Relaxed surfaces of PdAs2O6 (P-31m)

Miller indices refer to the conventional cell with roughly a = 4.8 Å, c = 4.7 Å. A slab's termination, or an adsorbate's site, needn't be the most stable one. Unless it was free, the lattice is the bulk crystal's, which may come from another functional.

A (10-12) slab (24 As, 72 O and 12 Pd atoms), relaxed in r2SCAN:
108
Lattice="4.8417 0 0 0 19.2149 0 0 0 26.2791" pbc="T T F"
O 2.024 1.525 7.221
O 2.839 8.241 7.215
O 2.024 11.132 7.221
O 2.839 17.848 7.215
O 0.843 6.605 7.844
O 0.843 16.213 7.844
As 2.659 0.202 7.973
Pd 2.497 3.538 8.008
As 2.659 9.809 7.973
Pd 2.497 13.146 8.008
O 3.262 5.618 8.271
O 3.262 15.226 8.271
O 4.164 0.669 8.59
As 2.325 7.162 8.646
O 4.164 10.277 8.59
As 2.325 16.77 8.646
O 0.561 4.257 9.11
O 0.561 13.865 9.11
O 1.693 8.971 9.191
O 1.693 18.578 9.191
As 4.781 5.978 9.277
As 4.781 15.586 9.277
O 3.84 7.5 9.611
O 3.84 17.108 9.611
O 3.349 2.923 9.969
O 3.349 12.531 9.969
O 1.459 6.579 10.151
O 1.459 16.187 10.151
Pd 0.001 9.554 10.265
Pd 0.001 19.162 10.265
O 0.97 2.046 10.475
O 0.97 11.654 10.475
As 0.024 3.592 10.723
As 0.024 13.199 10.723
O 4.184 5.272 10.892
O 4.184 14.88 10.892
O 3.085 0.646 11.25
O 3.085 10.254 11.25
As 2.452 2.414 11.453
As 2.452 12.022 11.453
O 1.532 3.975 11.718
O 1.532 13.583 11.718
O 0.897 8.888 12
O 0.897 18.495 12
Pd 2.414 5.946 12.069
Pd 2.414 15.553 12.069
O 3.975 3.002 12.253
O 3.975 12.61 12.253
O 3.309 7.965 12.507
O 3.309 17.573 12.507
As 2.445 9.553 12.794
As 2.445 19.16 12.794
O 1.818 1.637 13
O 1.818 11.245 13
O 0.603 6.597 13.279
O 0.603 16.205 13.279
As 4.817 8.29 13.485
As 4.817 17.897 13.485
O 3.953 0.27 13.773
O 3.953 9.877 13.773
O 3.288 5.233 14.027
O 3.288 14.84 14.027
Pd 0.007 2.289 14.21
Pd 0.007 11.897 14.21
O 1.524 8.955 14.279
O 1.524 18.562 14.279
O 0.889 4.26 14.561
O 0.889 13.867 14.561
As 4.811 5.821 14.826
As 4.811 15.428 14.826
O 4.177 7.589 15.029
O 4.177 17.196 15.029
O 3.078 2.963 15.388
O 3.078 12.57 15.388
As 2.397 4.643 15.556
As 2.397 14.251 15.556
O 1.451 6.188 15.804
O 1.451 15.796 15.804
Pd 2.42 8.288 16.014
Pd 2.42 17.896 16.014
O 0.962 1.656 16.128
O 0.962 11.263 16.128
O 3.914 5.312 16.31
O 3.914 14.919 16.31
O 3.422 0.735 16.668
O 3.422 10.342 16.668
As 2.481 2.257 17.002
As 2.481 11.864 17.002
O 0.728 8.872 17.089
O 0.728 18.479 17.089
O 1.86 3.978 17.17
O 1.86 13.585 17.17
As 0.096 1.073 17.633
As 0.096 10.68 17.633
O 3.099 7.565 17.689
O 3.099 17.173 17.689
O 4.001 2.617 18.008
O 4.001 12.224 18.008
Pd 4.765 4.697 18.271
As 4.604 8.033 18.306
Pd 4.765 14.304 18.271
As 4.604 17.64 18.306
O 1.578 1.63 18.435
O 1.578 11.237 18.435
O 0.397 6.71 19.058
O 4.423 9.602 19.064
O 0.397 16.317 19.058
O 4.423 19.209 19.064

A (0001) slab (16 As, 48 O and 8 Pd atoms), relaxed in r2SCAN:
72
Lattice="4.8417 0 0 0 8.3861 0 0 0 33.0317" pbc="T T F"
Pd 0.003 0 7.557
O 2.97 0 8.404
O 0.94 1.612 8.422
O 0.94 6.774 8.422
O 3.349 2.577 8.45
O 0.589 4.193 8.479
O 3.349 5.809 8.45
As 2.447 1.439 9.493
As 4.817 2.837 9.456
As 4.817 5.549 9.456
As 2.447 6.947 9.493
O 1.784 0 10.436
O 3.969 1.529 10.492
O 1.512 2.634 10.488
O 4.192 4.193 10.53
O 1.512 5.752 10.488
O 3.969 6.857 10.492
Pd 0.01 0 11.835
Pd 2.407 4.193 11.826
O 3.039 0 13.154
O 0.902 1.562 13.158
O 3.32 2.635 13.158
O 0.619 4.193 13.16
O 3.32 5.752 13.158
O 0.902 6.824 13.158
As 2.421 1.398 14.171
As 4.841 2.796 14.172
As 4.841 5.59 14.172
As 2.421 6.988 14.171
O 1.801 0 15.183
O 3.942 1.558 15.183
O 1.52 2.633 15.186
O 4.22 4.193 15.186
O 1.52 5.753 15.186
O 3.942 6.828 15.183
Pd 0.001 0 16.516
Pd 2.42 4.193 16.516
O 3.042 0 17.846
O 0.901 1.56 17.846
O 3.321 2.635 17.848
O 0.62 4.193 17.849
O 3.321 5.751 17.848
O 0.901 6.826 17.846
As 2.422 1.397 18.86
As 0 2.795 18.861
As 0 5.592 18.861
As 2.422 6.989 18.86
O 1.802 0 19.871
O 3.943 1.558 19.874
O 1.519 2.631 19.874
O 4.223 4.193 19.878
O 1.519 5.755 19.874
O 3.943 6.828 19.874
Pd 0.013 0 21.206
Pd 2.41 4.193 21.197
O 3.071 0 22.502
O 0.909 1.559 22.544
O 3.294 2.664 22.539
O 3.294 5.722 22.539
O 0.909 6.827 22.544
O 0.637 4.193 22.596
As 4.816 2.754 23.539
As 4.816 5.632 23.539
As 2.445 1.356 23.576
As 2.445 7.03 23.576
O 1.832 0 24.553
O 3.914 1.616 24.581
O 1.481 2.581 24.61
O 4.293 4.193 24.628
O 1.481 5.805 24.61
O 3.914 6.77 24.581
Pd 2.418 4.193 25.474

A (10-10) slab (12 As, 36 O and 6 Pd atoms), relaxed in r2SCAN:
54
Lattice="4.8417 0 0 0 9.3759 0 0 0 25.7852" pbc="T T F"
O 4.447 2.374 6.071
O 4.441 7.058 6.076
O 1.717 3.988 7.162
O 1.711 8.675 7.162
As 0.389 2.963 7.33
As 0.384 7.65 7.333
Pd 2.494 0.339 8.636
O 0.791 1.653 8.578
Pd 2.494 5.029 8.638
O 0.788 6.341 8.582
O 4.226 3.62 8.706
O 4.22 8.307 8.708
O 3.342 1.445 10.127
As 0.013 2.487 10.07
O 3.339 6.133 10.13
As 0.01 7.175 10.073
O 1.494 3.47 10.342
O 1.489 8.159 10.346
O 0.882 1.366 11.263
O 3.909 3.405 11.328
O 0.879 6.054 11.266
O 3.905 8.092 11.331
As 2.388 2.396 11.469
As 2.385 7.084 11.472
O 3.049 1.333 12.797
O 3.045 6.02 12.8
O 1.802 3.351 12.933
Pd 0.003 4.686 12.866
O 1.799 8.039 12.936
Pd 0.003 9.374 12.866
As 2.463 2.287 14.26
As 2.459 6.975 14.264
O 0.942 1.279 14.401
O 0.939 5.967 14.404
O 3.968 3.317 14.467
O 3.966 8.005 14.469
O 3.359 1.212 15.386
O 3.354 5.901 15.39
O 1.509 3.238 15.603
O 1.505 7.927 15.606
As 4.838 2.196 15.659
As 4.835 6.884 15.662
O 0.628 1.065 17.025
O 0.622 5.751 17.027
Pd 2.353 4.343 17.095
Pd 2.354 9.032 17.097
O 4.059 3.03 17.151
O 4.056 7.718 17.155
As 4.464 1.722 18.4
As 4.459 6.408 18.402
O 3.137 0.696 18.57
O 3.13 5.383 18.571
O 0.407 2.313 19.657
O 0.4 6.997 19.662

A (10-11) slab (16 As, 48 O and 8 Pd atoms), relaxed in r2SCAN:
72
Lattice="4.8417 0 0 0 12.5791 0 0 0 25.8076" pbc="T T F"
O 3.374 2.782 7.179
O 0.953 9.071 7.179
O 4.322 5.27 7.269
O 1.901 11.56 7.269
O 0.883 2.113 7.837
O 3.303 8.403 7.837
As 4.741 3.754 7.877
As 2.32 10.044 7.877
Pd 2.531 6.255 8.21
Pd 0.11 12.545 8.21
O 1.554 4.286 8.475
O 3.975 10.575 8.474
As 2.406 2.651 8.667
As 4.827 8.941 8.667
O 3.048 0.971 9.071
O 0.627 7.26 9.071
O 3.908 3.536 9.419
O 1.487 9.826 9.419
O 3.32 6.219 10.244
O 0.899 12.508 10.244
O 1.759 2.468 10.397
O 4.18 8.758 10.397
As 2.421 0.813 10.781
As 0 7.103 10.781
O 0.896 5.515 11.059
O 3.317 11.804 11.059
Pd 0.009 3.48 11.389
Pd 2.43 9.77 11.389
O 3.932 1.454 11.601
O 1.511 7.743 11.601
As 2.411 6.163 11.85
As 4.832 12.453 11.85
O 3.037 4.479 12.235
O 0.617 10.768 12.235
O 1.511 0.743 12.382
O 3.932 7.033 12.382
O 0.91 3.45 13.426
O 3.331 9.739 13.426
O 1.804 6.004 13.573
O 4.225 12.293 13.573
As 2.43 4.319 13.958
As 0.01 10.609 13.958
O 3.33 2.739 14.207
O 0.909 9.029 14.207
Pd 2.412 0.713 14.418
Pd 4.832 7.002 14.418
O 3.945 4.968 14.749
O 1.525 11.257 14.749
As 0 3.38 15.027
As 2.421 9.669 15.027
O 0.662 1.725 15.41
O 3.083 8.014 15.41
O 1.522 4.264 15.563
O 3.943 10.554 15.563
O 3.354 0.657 16.389
O 0.933 6.946 16.389
O 4.215 3.222 16.737
O 1.794 9.512 16.737
As 0.015 1.542 17.141
As 2.436 7.831 17.141
O 3.288 6.197 17.333
O 0.867 12.487 17.333
Pd 2.311 4.228 17.597
Pd 4.732 10.517 17.597
As 2.522 0.439 17.931
As 0.101 6.728 17.931
O 1.538 2.08 17.971
O 3.959 8.369 17.971
O 0.52 5.212 18.538
O 2.941 11.502 18.538
O 3.888 1.411 18.628
O 1.468 7.701 18.629
